Relaxed structures from a DFT study of cyclo[CCCCHCHCH] adsorbed on Rh(211)

They can include metastable forms and reference structures, such as a clean host or a free molecule. Learned potentials proposed many of the starting structures, and made any amorphous part.

A slab (C6H3Rh72), relaxed in rev-vdW-DF2 with the first 36 atoms held:
81
Lattice="10.4379 0 0 -2.0876 10.227 0 0 0 25" pbc="T T F"
Rh 9.394 0.852 6
Rh 7.307 2.557 6
Rh 5.219 4.261 6
Rh 3.131 5.966 6
Rh 1.044 7.67 6
Rh -1.044 9.375 6
Rh 3.479 0 6.778
Rh 1.392 1.704 6.778
Rh -0.696 3.409 6.778
Rh 7.654 5.114 6.778
Rh 5.567 6.818 6.778
Rh 3.479 8.523 6.778
Rh 5.915 0.852 7.556
Rh 3.827 2.557 7.556
Rh 1.74 4.261 7.556
Rh -0.348 5.966 7.556
Rh 8.002 7.67 7.556
Rh 5.915 9.375 7.556
Rh 0 0 8.334
Rh 8.35 1.704 8.334
Rh 6.263 3.409 8.334
Rh 4.175 5.114 8.334
Rh 2.088 6.818 8.334
Rh 0 8.523 8.334
Rh 2.436 0.852 9.112
Rh 0.348 2.557 9.112
Rh 8.698 4.261 9.112
Rh 6.611 5.966 9.112
Rh 4.523 7.67 9.112
Rh 2.436 9.375 9.112
Rh 6.959 0 9.89
Rh 4.871 1.704 9.89
Rh 2.783 3.409 9.89
Rh 0.696 5.114 9.89
Rh -1.392 6.818 9.89
Rh 6.959 8.523 9.89
Rh 7.306 2.556 10.639
Rh 9.384 0.837 10.652
Rh 5.206 4.248 10.652
Rh 3.117 5.952 10.66
Rh 1.035 7.659 10.673
Rh -1.055 9.358 10.66
Rh 1.374 1.674 11.395
Rh 9.724 3.382 11.397
Rh 7.632 5.091 11.397
Rh 5.541 6.794 11.395
Rh 3.457 8.502 11.403
Rh 1.377 10.202 11.403
Rh 5.921 0.86 12.162
Rh 3.821 2.554 12.172
Rh 1.729 4.261 12.178
Rh -0.361 5.95 12.178
Rh 8.004 7.659 12.178
Rh 5.913 9.369 12.171
Rh 8.347 1.697 13.031
Rh 6.256 3.405 13.031
Rh 4.151 5.115 13.029
Rh -2.081 10.204 13.029
Rh 2.075 6.823 13.125
Rh 0.007 8.511 13.122
Rh 2.415 0.875 13.702
Rh 0.328 2.508 13.694
Rh 8.654 4.207 13.679
Rh 6.567 5.937 13.694
Rh 4.549 7.656 13.702
Rh 2.495 9.448 13.768
Rh 4.853 1.726 14.415
Rh 2.736 3.377 14.411
Rh 6.936 8.47 14.411
Rh 4.895 10.214 14.415
Rh 0.623 4.997 14.469
Rh 8.947 6.723 14.469
C 1.028 7.652 14.771
C 1.82 8.636 15.417
C 0.262 6.712 15.549
C 1.87 8.717 16.799
C 0.327 6.806 16.969
H 2.476 9.473 17.303
H -0.239 6.109 17.588
C 1.115 7.79 17.558
H 1.154 7.852 18.648

A slab (C6H3Rh72), relaxed in rev-vdW-DF2 with the first 36 atoms held:
81
Lattice="10.4379 0 0 -2.0876 10.227 0 0 0 25" pbc="T T F"
Rh 9.394 0.852 6
Rh 7.307 2.557 6
Rh 5.219 4.261 6
Rh 3.131 5.966 6
Rh 1.044 7.67 6
Rh -1.044 9.375 6
Rh 3.479 0 6.778
Rh 1.392 1.704 6.778
Rh -0.696 3.409 6.778
Rh 7.654 5.114 6.778
Rh 5.567 6.818 6.778
Rh 3.479 8.523 6.778
Rh 5.915 0.852 7.556
Rh 3.827 2.557 7.556
Rh 1.74 4.261 7.556
Rh -0.348 5.966 7.556
Rh 8.002 7.67 7.556
Rh 5.915 9.375 7.556
Rh 0 0 8.334
Rh 8.35 1.704 8.334
Rh 6.263 3.409 8.334
Rh 4.175 5.114 8.334
Rh 2.088 6.818 8.334
Rh 0 8.523 8.334
Rh 2.436 0.852 9.112
Rh 0.348 2.557 9.112
Rh 8.698 4.261 9.112
Rh 6.611 5.966 9.112
Rh 4.523 7.67 9.112
Rh 2.436 9.375 9.112
Rh 6.959 0 9.89
Rh 4.871 1.704 9.89
Rh 2.783 3.409 9.89
Rh 0.696 5.114 9.89
Rh -1.392 6.818 9.89
Rh 6.959 8.523 9.89
Rh 9.378 0.845 10.621
Rh 7.286 2.545 10.646
Rh 5.211 4.257 10.647
Rh 3.13 5.963 10.645
Rh 1.033 7.654 10.64
Rh -1.053 9.364 10.628
Rh 1.38 1.69 11.413
Rh 9.731 3.387 11.419
Rh 7.637 5.091 11.408
Rh 5.552 6.801 11.397
Rh 3.459 8.498 11.406
Rh 1.373 10.216 11.423
Rh 5.927 0.836 12.212
Rh 3.814 2.543 12.186
Rh 1.742 4.254 12.182
Rh -0.35 5.968 12.19
Rh 8.007 7.659 12.19
Rh 5.904 9.369 12.175
Rh 8.317 1.739 12.945
Rh 0.047 8.499 12.946
Rh 10.403 0.003 12.963
Rh 4.165 5.101 13.042
Rh 2.082 6.803 13.036
Rh 6.252 3.412 13.055
Rh 8.687 4.295 13.707
Rh 6.592 5.928 13.686
Rh 4.487 7.666 13.686
Rh 2.456 9.369 13.715
Rh 0.299 2.562 13.834
Rh 2.393 0.752 13.863
Rh 4.818 1.657 14.423
Rh 2.753 3.358 14.423
Rh 0.654 5.083 14.429
Rh 7.076 0.048 14.49
Rh -1.281 6.971 14.52
Rh 6.88 8.367 14.492
C 10.203 0.958 14.94
C -1.326 10.133 14.876
C -1.64 8.807 15.412
C 8.963 0.764 15.71
H 8.423 1.657 16.048
C 7.735 8.735 16.409
C 6.761 9.785 16.479
H 7.672 7.905 17.117
H 5.972 9.709 17.232

A slab (C6H3Rh72), relaxed in rev-vdW-DF2 with the first 36 atoms held:
81
Lattice="10.4379 0 0 -2.0876 10.227 0 0 0 25" pbc="T T F"
Rh 9.394 0.852 6
Rh 7.307 2.557 6
Rh 5.219 4.261 6
Rh 3.131 5.966 6
Rh 1.044 7.67 6
Rh -1.044 9.375 6
Rh 3.479 0 6.778
Rh 1.392 1.704 6.778
Rh -0.696 3.409 6.778
Rh 7.654 5.114 6.778
Rh 5.567 6.818 6.778
Rh 3.479 8.523 6.778
Rh 5.915 0.852 7.556
Rh 3.827 2.557 7.556
Rh 1.74 4.261 7.556
Rh -0.348 5.966 7.556
Rh 8.002 7.67 7.556
Rh 5.915 9.375 7.556
Rh 0 0 8.334
Rh 8.35 1.704 8.334
Rh 6.263 3.409 8.334
Rh 4.175 5.114 8.334
Rh 2.088 6.818 8.334
Rh 0 8.523 8.334
Rh 2.436 0.852 9.112
Rh 0.348 2.557 9.112
Rh 8.698 4.261 9.112
Rh 6.611 5.966 9.112
Rh 4.523 7.67 9.112
Rh 2.436 9.375 9.112
Rh 6.959 0 9.89
Rh 4.871 1.704 9.89
Rh 2.783 3.409 9.89
Rh 0.696 5.114 9.89
Rh -1.392 6.818 9.89
Rh 6.959 8.523 9.89
Rh 9.38 0.841 10.649
Rh 7.303 2.557 10.639
Rh 5.203 4.252 10.652
Rh 3.116 5.953 10.658
Rh 1.035 7.654 10.661
Rh -1.059 9.356 10.66
Rh 1.373 1.676 11.401
Rh 9.722 3.388 11.402
Rh 7.633 5.092 11.397
Rh 5.542 6.796 11.396
Rh 3.452 8.501 11.409
Rh 1.378 10.205 11.397
Rh 5.917 0.868 12.162
Rh 3.819 2.555 12.174
Rh 1.729 4.265 12.174
Rh -0.362 5.947 12.185
Rh 8.005 7.655 12.188
Rh 5.911 9.374 12.173
Rh 8.345 1.707 13.032
Rh 6.257 3.414 13.032
Rh 4.15 5.12 13.035
Rh 8.344 10.206 13.019
Rh -0.014 8.528 13.058
Rh 2.083 6.823 13.164
Rh 2.412 0.871 13.731
Rh 0.324 2.505 13.694
Rh 8.657 4.211 13.691
Rh 6.576 5.946 13.684
Rh 4.536 7.663 13.7
Rh 2.507 9.46 13.783
Rh 4.861 1.75 14.416
Rh 2.735 3.38 14.412
Rh 6.904 8.488 14.416
Rh 4.887 10.216 14.416
Rh 0.656 4.978 14.483
Rh 8.889 6.77 14.508
C 1.012 7.631 14.714
C 1.167 8.971 15.147
C 0.293 6.663 15.483
C 0.498 9.405 16.323
C -0.454 7.139 16.603
H 2.7 0.203 16.685
C -0.312 8.501 17.002
H -0.977 6.444 17.263
H -0.849 8.836 17.892

A slab (C6H3Rh72), relaxed in rev-vdW-DF2 with the first 36 atoms held:
81
Lattice="10.4379 0 0 -2.0876 10.227 0 0 0 25" pbc="T T F"
Rh 9.394 0.852 6
Rh 7.307 2.557 6
Rh 5.219 4.261 6
Rh 3.131 5.966 6
Rh 1.044 7.67 6
Rh -1.044 9.375 6
Rh 3.479 0 6.778
Rh 1.392 1.704 6.778
Rh -0.696 3.409 6.778
Rh 7.654 5.114 6.778
Rh 5.567 6.818 6.778
Rh 3.479 8.523 6.778
Rh 5.915 0.852 7.556
Rh 3.827 2.557 7.556
Rh 1.74 4.261 7.556
Rh -0.348 5.966 7.556
Rh 8.002 7.67 7.556
Rh 5.915 9.375 7.556
Rh 0 0 8.334
Rh 8.35 1.704 8.334
Rh 6.263 3.409 8.334
Rh 4.175 5.114 8.334
Rh 2.088 6.818 8.334
Rh 0 8.523 8.334
Rh 2.436 0.852 9.112
Rh 0.348 2.557 9.112
Rh 8.698 4.261 9.112
Rh 6.611 5.966 9.112
Rh 4.523 7.67 9.112
Rh 2.436 9.375 9.112
Rh 6.959 0 9.89
Rh 4.871 1.704 9.89
Rh 2.783 3.409 9.89
Rh 0.696 5.114 9.89
Rh -1.392 6.818 9.89
Rh 6.959 8.523 9.89
Rh 9.386 0.836 10.649
Rh -1.043 9.372 10.639
Rh 7.291 2.538 10.66
Rh 5.204 4.25 10.661
Rh 3.122 5.948 10.658
Rh 1.037 7.653 10.652
Rh 1.375 1.681 11.402
Rh 9.717 3.385 11.401
Rh 7.636 5.096 11.397
Rh 5.551 6.787 11.409
Rh 3.463 8.494 11.396
Rh 1.375 10.202 11.397
Rh 5.899 0.852 12.189
Rh 3.812 2.539 12.185
Rh 1.745 4.252 12.174
Rh -0.348 5.957 12.174
Rh 8.018 7.676 12.162
Rh 5.915 9.371 12.173
Rh 8.331 1.694 13.019
Rh 2.098 6.795 13.035
Rh 0.006 8.519 13.033
Rh -2.084 10.223 13.032
Rh 6.27 3.397 13.059
Rh 4.181 5.11 13.163
Rh 2.394 0.802 13.691
Rh 0.301 2.524 13.694
Rh 8.72 4.242 13.731
Rh 4.513 7.682 13.7
Rh 2.423 9.337 13.684
Rh 6.68 6.054 13.782
Rh 0.677 5.06 14.412
Rh -1.346 6.818 14.416
Rh 6.945 8.537 14.416
Rh 4.848 10.168 14.416
Rh 4.855 1.542 14.508
Rh 2.659 3.343 14.482
C 5.188 4.224 14.713
C 6.466 4.649 15.151
C 4.382 3.326 15.482
C 7.022 4.088 16.332
C 4.995 2.696 16.608
H 8 4.409 16.697
C 6.297 3.115 17.012
H 4.418 2.043 17.266
H 6.73 2.66 17.906

A slab (C6H3Rh72), relaxed in rev-vdW-DF2 with the first 36 atoms held:
81
Lattice="10.4379 0 0 -2.0876 10.227 0 0 0 25" pbc="T T F"
Rh 9.394 0.852 6
Rh 7.307 2.557 6
Rh 5.219 4.261 6
Rh 3.131 5.966 6
Rh 1.044 7.67 6
Rh -1.044 9.375 6
Rh 3.479 0 6.778
Rh 1.392 1.704 6.778
Rh -0.696 3.409 6.778
Rh 7.654 5.114 6.778
Rh 5.567 6.818 6.778
Rh 3.479 8.523 6.778
Rh 5.915 0.852 7.556
Rh 3.827 2.557 7.556
Rh 1.74 4.261 7.556
Rh -0.348 5.966 7.556
Rh 8.002 7.67 7.556
Rh 5.915 9.375 7.556
Rh 0 0 8.334
Rh 8.35 1.704 8.334
Rh 6.263 3.409 8.334
Rh 4.175 5.114 8.334
Rh 2.088 6.818 8.334
Rh 0 8.523 8.334
Rh 2.436 0.852 9.112
Rh 0.348 2.557 9.112
Rh 8.698 4.261 9.112
Rh 6.611 5.966 9.112
Rh 4.523 7.67 9.112
Rh 2.436 9.375 9.112
Rh 6.959 0 9.89
Rh 4.871 1.704 9.89
Rh 2.783 3.409 9.89
Rh 0.696 5.114 9.89
Rh -1.392 6.818 9.89
Rh 6.959 8.523 9.89
Rh 7.307 2.554 10.639
Rh 5.211 4.245 10.649
Rh 9.388 0.835 10.652
Rh 3.116 5.947 10.66
Rh 1.029 7.659 10.661
Rh -1.053 9.357 10.658
Rh 1.375 1.675 11.396
Rh 9.725 3.384 11.397
Rh 7.638 5.09 11.402
Rh 5.543 6.794 11.401
Rh 3.461 8.505 11.396
Rh 1.376 10.196 11.409
Rh 5.931 0.858 12.162
Rh 3.827 2.553 12.173
Rh 1.725 4.26 12.188
Rh -0.363 5.948 12.185
Rh 8.008 7.661 12.174
Rh 5.915 9.366 12.174
Rh 8.357 1.7 13.032
Rh 6.267 3.405 13.032
Rh 4.157 5.103 13.019
Rh -2.076 10.204 13.035
Rh 2.096 6.806 13.058
Rh 0.006 8.519 13.164
Rh 2.426 0.864 13.7
Rh 0.336 2.519 13.684
Rh 8.658 4.211 13.691
Rh 6.565 5.932 13.694
Rh 4.546 7.651 13.731
Rh 2.505 9.463 13.782
Rh 7.005 0 14.416
Rh 4.858 1.718 14.416
Rh 2.761 3.349 14.416
Rh 6.94 8.469 14.412
Rh 0.681 4.95 14.508
Rh 8.923 6.752 14.483
C 1.013 7.631 14.714
C 2.295 8.052 15.146
C 0.208 6.734 15.483
C 2.855 7.485 16.322
C 0.825 6.099 16.605
H 3.836 7.802 16.683
C 2.131 6.511 17.003
H 0.249 5.447 17.266
H 2.566 6.052 17.894
